Relaxed point defects in ScCoNi (Imma)

Each is one defect in a periodic cell, named by the atoms that it adds and removes. Nearby atoms may have rearranged, and its site needn't be the most stable one. Unless it was free, the lattice is the bulk crystal's, which may come from another functional.

One interstitial H atom (Co12HNi12Sc12, net moment 13.6 μB), relaxed in r2SCAN with the lattice free:
37
Lattice="7.31 2.3668 -3.5299 14.6286 0.0006 0.0179 14.6111 0.0015 -14.1367" pbc="T T T"
Ni 18.288 1.17 -15.876
Ni 20.719 1.185 -15.879
Ni 23.153 1.2 -15.9
Ni 30.47 1.2 -15.881
Co 17.051 0.014 -14.134
Co 21.944 0.011 -14.131
H 26.343 1.195 -13.259
Sc 19.507 1.175 -13.21
Sc 24.349 1.196 -13.213
Sc 29.235 1.194 -13.212
Sc 17.063 1.198 -11.502
Sc 21.922 1.194 -11.478
Sc 26.83 1.196 -11.384
Co 14.631 0.012 -10.595
Co 24.377 0.012 -10.583
Co 19.51 0.075 -10.636
Ni 10.978 1.194 -8.833
Ni 13.418 1.194 -8.828
Ni 15.849 1.192 -8.822
Ni 18.296 1.222 -8.802
Ni 20.729 1.206 -8.802
Ni 23.17 1.192 -8.816
Co 7.328 0.011 -7.065
Co 12.201 0.021 -7.061
Co 17.072 0.011 -7.054
Sc 9.764 1.195 -6.159
Sc 14.643 1.197 -6.154
Sc 19.521 1.216 -6.136
Sc 7.31 1.196 -4.431
Sc 12.199 1.194 -4.441
Sc 17.082 1.192 -4.419
Co 19.522 2.316 -3.559
Co 4.893 0.001 -3.531
Co 9.755 0.012 -3.528
Co 14.649 0.015 -3.523
Ni 10.986 1.195 -1.799
Ni 13.427 1.195 -1.778
